Relaxed structures from a DFT study of the gas-phase reaction HfCpCl3 + HOSiH2OSiH2OH → Hf(OSiH2OSiH2OH)Cl3 + CpH; second reactant: a molecular model of a pair of neighbouring silanols, surface modeled: silica

They can include metastable forms and fragments. Learned potentials proposed many of the starting structures.

The reactants' complex (5 C, 3 Cl, 11 H, 1 Hf, 3 O and 2 Si atoms, singlet), relaxed in ωB97X-D3(BJ):
25
pbc="F F F"
Hf 0.039 -0.498 0.684
C 2.251 0.574 1.026
H 2.275 1.663 1.029
C 2.381 -0.264 -0.105
H 2.514 0.061 -1.137
C 2.246 -1.609 0.328
H 2.262 -2.49 -0.311
C 2.044 -1.598 1.728
H 1.875 -2.471 2.355
C 2.03 -0.251 2.16
H 1.851 0.095 3.177
Cl -0.95 -2.206 2.04
Cl -0.308 -1.522 -1.518
Cl -0.719 1.402 2.137
O -0.068 1.414 -0.721
H -0.299 2.088 -0.059
Si -0.782 1.569 -2.237
H 0.096 0.921 -3.22
H -0.901 3.026 -2.47
O -2.284 0.944 -2.204
Si -3.083 -0.086 -1.219
H -3.256 -1.414 -1.818
H -4.381 0.534 -0.866
O -2.241 -0.182 0.229
H -2.593 0.301 0.991

An intermediate (5 C, 3 Cl, 11 H, 1 Hf, 3 O and 2 Si atoms, singlet), relaxed in ωB97X-D3(BJ):
25
pbc="F F F"
Hf 1.084 -1.521 0.541
C 0.347 1.726 1.975
H 0.283 2.365 2.875
C -0.275 0.381 2.243
H 0.004 -0.28 3.067
C -1.34 0.217 1.412
H -2.024 -0.634 1.422
C -1.462 1.391 0.535
H -2.217 1.509 -0.245
C -0.487 2.271 0.852
H -0.303 3.233 0.37
Cl 2.181 -2.971 -0.952
Cl -0.426 -3.054 1.689
Cl 2.701 -1.268 2.235
O -0.743 -1.676 -0.882
H -1.245 -2.431 -0.537
Si -0.903 -1.251 -2.512
H -2.336 -0.971 -2.746
H -0.423 -2.378 -3.335
O -0.017 0.081 -2.706
Si 1.278 0.771 -1.94
H 2.492 0.46 -2.726
H 1.034 2.229 -1.893
O 1.379 0.137 -0.454
H 1.417 1.664 1.713

An intermediate (5 C, 3 Cl, 11 H, 1 Hf, 3 O and 2 Si atoms, singlet), relaxed in ωB97X-D3(BJ):
25
pbc="F F F"
Hf -1.043 -1.496 0.691
C 1.603 1.301 0.283
H 1.337 2.336 0.058
C 2.379 0.488 -0.466
H 2.85 0.741 -1.417
C 2.495 -0.857 0.192
H 3.54 -1.08 0.474
C 1.642 -0.709 1.425
H 1.557 -1.459 2.215
C 1.154 0.56 1.472
H 0.558 0.977 2.285
Cl -0.043 -3.619 0.91
Cl -1.431 -1.018 3.052
Cl -3.209 -2.059 -0.035
O -0.323 -0.963 -1.047
H 2.167 -1.678 -0.467
Si -0.664 -0.068 -2.352
H -1.524 -0.822 -3.292
H 0.565 0.408 -3.022
O -1.503 1.269 -1.854
Si -2.348 1.686 -0.548
H -3.795 1.44 -0.705
H -2.068 3.086 -0.162
O -1.775 0.706 0.705
H -2.123 0.83 1.603
